Relaxed structures: CsGeO6I

In CsGeO6I, every Ge atom was replaced by Si, Sn or Pb. Each began in the structure of CsGeO6I, and the atoms and the lattice relaxed within its symmetry.

CsGeO6I (P312), relaxed in PBEsol+D3 (GPAW):
{"group": "P312", "cell": {"a": 5.092, "c": 6.752}, "sites": [["Cs", "1a", 0, 0, 0], ["Ge", "1d", "1/3", "2/3", 0.5], ["I", "1f", "2/3", "1/3", 0.5], ["O", "6l", 0.0031, 0.3848, 0.6628]]}

CsGeO6I (P312), relaxed in mBEEF (VASP):
{"group": "P312", "cell": {"a": 5.051, "c": 6.895}, "sites": [["Cs", "1a", 0, 0, 0], ["Ge", "1d", "1/3", "2/3", 0.5], ["I", "1f", "2/3", "1/3", 0.5], ["O", "6l", 0.3871, 0.0025, 0.6551]]}

CsGeO6I (P312), relaxed in PBE0+SOC (our DFT code):
{"group": "P312", "cell": {"a": 5.034, "c": 6.895}, "sites": [["Cs", "1a", 0, 0, 0], ["Ge", "1d", "1/3", "2/3", 0.5], ["I", "1f", "2/3", "1/3", 0.5], ["O", "6l", 0.3861, 0.0034, 0.6541]]}

CsSiO6I (P312), relaxed in PBEsol (our DFT code):
{"group": "P312", "cell": {"a": 4.914, "c": 6.811}, "sites": [["Cs", "1a", 0, 0, 0], ["I", "1f", "2/3", "1/3", 0.5], ["O", "6l", 0.0148, 0.3914, 0.6541], ["Si", "1d", "1/3", "2/3", 0.5]]}

CsSiO6I (P312), relaxed in r2SCAN (our DFT code):
{"group": "P312", "cell": {"a": 4.896, "c": 6.888}, "sites": [["Cs", "1a", 0, 0, 0], ["I", "1f", "2/3", "1/3", 0.5], ["O", "6l", 0.0135, 0.3903, 0.6508], ["Si", "1d", "1/3", "2/3", 0.5]]}

CsSiO6I (P312), relaxed in PBEsol+D3 (GPAW):
{"group": "P312", "cell": {"a": 4.954, "c": 6.766}, "sites": [["Cs", "1a", 0, 0, 0], ["I", "1f", "2/3", "1/3", 0.5], ["O", "6l", 0.0192, 0.3929, 0.6572], ["Si", "1d", "1/3", "2/3", 0.5]]}

CsSiO6I (P312), relaxed in mBEEF (VASP):
{"group": "P312", "cell": {"a": 4.9, "c": 6.933}, "sites": [["Cs", "1a", 0, 0, 0], ["I", "1f", "2/3", "1/3", 0.5], ["O", "6l", 0.0131, 0.3922, 0.6495], ["Si", "1d", "1/3", "2/3", 0.5]]}

CsSiO6I (P312), relaxed in LAK (VASP):
{"group": "P312", "cell": {"a": 4.904, "c": 6.845}, "sites": [["Cs", "1a", 0, 0, 0], ["I", "1f", "2/3", "1/3", 0.5], ["O", "6l", 0.013, 0.3909, 0.6515], ["Si", "1d", "1/3", "2/3", 0.5]]}

CsSiO6I (P312), relaxed in PBE0+SOC (our DFT code):
{"group": "P312", "cell": {"a": 4.887, "c": 6.9}, "sites": [["Cs", "1a", 0, 0, 0], ["I", "1f", "2/3", "1/3", 0.5], ["O", "6l", 0.0119, 0.3905, 0.6496], ["Si", "1d", "1/3", "2/3", 0.5]]}

CsSnO6I (P312), relaxed in PBEsol (our DFT code):
{"group": "P312", "cell": {"a": 5.328, "c": 6.712}, "sites": [["Cs", "1a", 0, 0, 0], ["I", "1f", "2/3", "1/3", 0.5], ["O", "6l", 0.3956, 0.0247, 0.6652], ["Sn", "1d", "1/3", "2/3", 0.5]]}

CsSnO6I (P312), relaxed in r2SCAN (our DFT code):
{"group": "P312", "cell": {"a": 5.312, "c": 6.796}, "sites": [["Cs", "1a", 0, 0, 0], ["I", "1f", "2/3", "1/3", 0.5], ["O", "6l", 0.3956, 0.0254, 0.6613], ["Sn", "1d", "1/3", "2/3", 0.5]]}

CsSnO6I (P312), relaxed in PBEsol+D3 (GPAW):
{"group": "P312", "cell": {"a": 5.347, "c": 6.653}, "sites": [["Cs", "1a", 0, 0, 0], ["I", "1f", "2/3", "1/3", 0.5], ["O", "6l", 0.3931, 0.0195, 0.6691], ["Sn", "1d", "1/3", "2/3", 0.5]]}

CsSnO6I (P312), relaxed in mBEEF (VASP):
{"group": "P312", "cell": {"a": 5.326, "c": 6.822}, "sites": [["Cs", "1a", 0, 0, 0], ["I", "1f", "2/3", "1/3", 0.5], ["O", "6l", 0.3977, 0.0265, 0.6606], ["Sn", "1d", "1/3", "2/3", 0.5]]}

CsSnO6I (P312), relaxed in LAK (VASP):
{"group": "P312", "cell": {"a": 5.343, "c": 6.709}, "sites": [["Cs", "1a", 0, 0, 0], ["I", "1f", "2/3", "1/3", 0.5], ["O", "6l", 0.3973, 0.0267, 0.6631], ["Sn", "1d", "1/3", "2/3", 0.5]]}

CsSnO6I (P312), relaxed in PBE0+SOC (our DFT code):
{"group": "P312", "cell": {"a": 5.304, "c": 6.816}, "sites": [["Cs", "1a", 0, 0, 0], ["I", "1f", "2/3", "1/3", 0.5], ["O", "6l", 0.3971, 0.0262, 0.6594], ["Sn", "1d", "1/3", "2/3", 0.5]]}

CsPbO6I (P312), relaxed in PBEsol (our DFT code):
{"group": "P312", "cell": {"a": 5.49, "c": 6.645}, "sites": [["Cs", "1a", 0, 0, 0], ["I", "1f", "2/3", "1/3", 0.5], ["O", "6l", 0.4007, 0.0382, 0.6692], ["Pb", "1d", "1/3", "2/3", 0.5]]}

CsPbO6I (P312), relaxed in PBEsol+D3 (GPAW):
{"group": "P312", "cell": {"a": 5.503, "c": 6.575}, "sites": [["Cs", "1a", 0, 0, 0], ["I", "1f", "2/3", "1/3", 0.5], ["O", "6l", 0.3984, 0.0329, 0.6736], ["Pb", "1d", "1/3", "2/3", 0.5]]}

CsPbO6I (P312), relaxed in mBEEF (VASP):
{"group": "P312", "cell": {"a": 5.488, "c": 6.755}, "sites": [["Cs", "1a", 0, 0, 0], ["I", "1f", "2/3", "1/3", 0.5], ["O", "6l", 0.4028, 0.0394, 0.6644], ["Pb", "1d", "1/3", "2/3", 0.5]]}

CsPbO6I (P312), relaxed in LAK (VASP):
{"group": "P312", "cell": {"a": 5.521, "c": 6.616}, "sites": [["Cs", "1a", 0, 0, 0], ["I", "1f", "2/3", "1/3", 0.5], ["O", "6l", 0.4026, 0.041, 0.668], ["Pb", "1d", "1/3", "2/3", 0.5]]}

CsPbO6I (P312), relaxed in PBE0+SOC (our DFT code):
{"group": "P312", "cell": {"a": 5.451, "c": 6.764}, "sites": [["Cs", "1a", 0, 0, 0], ["I", "1f", "2/3", "1/3", 0.5], ["O", "6l", 0.4016, 0.038, 0.6625], ["Pb", "1d", "1/3", "2/3", 0.5]]}

CsPbO6I (P312), held on the lattice of CsGeO6I, relaxed in HSE06 (our DFT code):
{"group": "P312", "cell": {"a": 5.034, "c": 6.9}, "sites": [["Cs", "1a", 0, 0, 0], ["I", "1f", "2/3", "1/3", 0.5], ["O", "6l", 0.3757, 0.037, 0.6626], ["Pb", "1d", "1/3", "2/3", 0.5]]}

CsPbO6I (P312), held on the lattice of CsGeO6I, relaxed in PBEsol (our DFT code):
{"group": "P312", "cell": {"a": 5.062, "c": 6.801}, "sites": [["Cs", "1a", 0, 0, 0], ["I", "1f", "2/3", "1/3", 0.5], ["O", "6l", 0.3737, 0.0367, 0.6685], ["Pb", "1d", "1/3", "2/3", 0.5]]}

CsPbO6I (P312), held on the lattice of CsGeO6I, relaxed in r2SCAN (our DFT code):
{"group": "P312", "cell": {"a": 5.041, "c": 6.883}, "sites": [["Cs", "1a", 0, 0, 0], ["I", "1f", "2/3", "1/3", 0.5], ["O", "6l", 0.3736, 0.0373, 0.6647], ["Pb", "1d", "1/3", "2/3", 0.5]]}

CsPbO6I (P312), held on the lattice of CsGeO6I, relaxed in PBEsol+D3 (GPAW):
{"group": "P312", "cell": {"a": 5.092, "c": 6.752}, "sites": [["Cs", "1a", 0, 0, 0], ["I", "1f", "2/3", "1/3", 0.5], ["O", "6l", 0.372, 0.0311, 0.6724], ["Pb", "1d", "1/3", "2/3", 0.5]]}

CsPbO6I (P312), held on the lattice of CsGeO6I, relaxed in mBEEF (VASP):
{"group": "P312", "cell": {"a": 5.051, "c": 6.895}, "sites": [["Cs", "1a", 0, 0, 0], ["I", "1f", "2/3", "1/3", 0.5], ["O", "6l", 0.3764, 0.0376, 0.664], ["Pb", "1d", "1/3", "2/3", 0.5]]}

CsPbO6I (P312), held on the lattice of CsGeO6I, relaxed in LAK (VASP):
{"group": "P312", "cell": {"a": 5.061, "c": 6.82}, "sites": [["Cs", "1a", 0, 0, 0], ["I", "1f", "2/3", "1/3", 0.5], ["O", "6l", 0.3749, 0.0392, 0.6661], ["Pb", "1d", "1/3", "2/3", 0.5]]}

CsPbO6I (P312), held on the lattice of CsGeO6I, relaxed in PBE0+SOC (our DFT code):
{"group": "P312", "cell": {"a": 5.034, "c": 6.894}, "sites": [["Cs", "1a", 0, 0, 0], ["I", "1f", "2/3", "1/3", 0.5], ["O", "6l", 0.3758, 0.0368, 0.6627], ["Pb", "1d", "1/3", "2/3", 0.5]]}
